Relaxed crystal structures

Li2Zn4O5 (Pnnm), relaxed in r2SCAN:
{"group": "Pnnm", "cell": {"a": 4.646, "b": 16.194, "c": 3.191}, "sites": [["Li", "4g", 0.2494, 0.0206, 0.5], ["Zn", "4g", 0.7979, 0.108, 0], ["Zn", "4g", 0.3146, 0.1984, 0.5], ["O", "2a", 0, 0, 0], ["O", "4g", 0.5542, 0.0984, 0.5], ["O", "4g", 0.0625, 0.2022, 0]]}

Li2Zn4O5 (I-4), relaxed in r2SCAN:
{"group": "I-4", "cell": {"a": 7.193, "c": 4.604}, "sites": [["Li", "2a", 0, 0, 0], ["Li", "2b", 0, 0, 0.5], ["Zn", "8g", 0.3176, 0.1207, 0.5059], ["O", "8g", 0.0917, 0.1938, 0.2741], ["O", "2d", 0, 0.5, 0.75]]}

Li6Zn13O16 (P-43n), relaxed in r2SCAN:
{"group": "P-43n", "cell": {"a": 9.13}, "sites": [["Li", "6b", 0, 0.5, 0.5], ["Li", "6d", 0.25, 0, 0.5], ["Zn", "2a", 0, 0, 0], ["Zn", "24i", 0.2591, 0.9962, 0.2324], ["O", "8e", 0.1237, 0.1237, 0.1237], ["O", "24i", 0.3641, 0.1203, 0.3811]]}

Li2Zn3O4 (I-43m), relaxed in r2SCAN:
{"group": "I-43m", "cell": {"a": 9.161}, "sites": [["Li", "8c", 0.1447, 0.1447, 0.1447], ["Li", "8c", 0.8857, 0.8857, 0.8857], ["Zn", "24g", 0.87, 0.87, 0.6116], ["O", "2a", 0, 0, 0], ["O", "6b", 0, 0.5, 0.5], ["O", "24g", 0.2472, 0.2472, 0.9874]]}
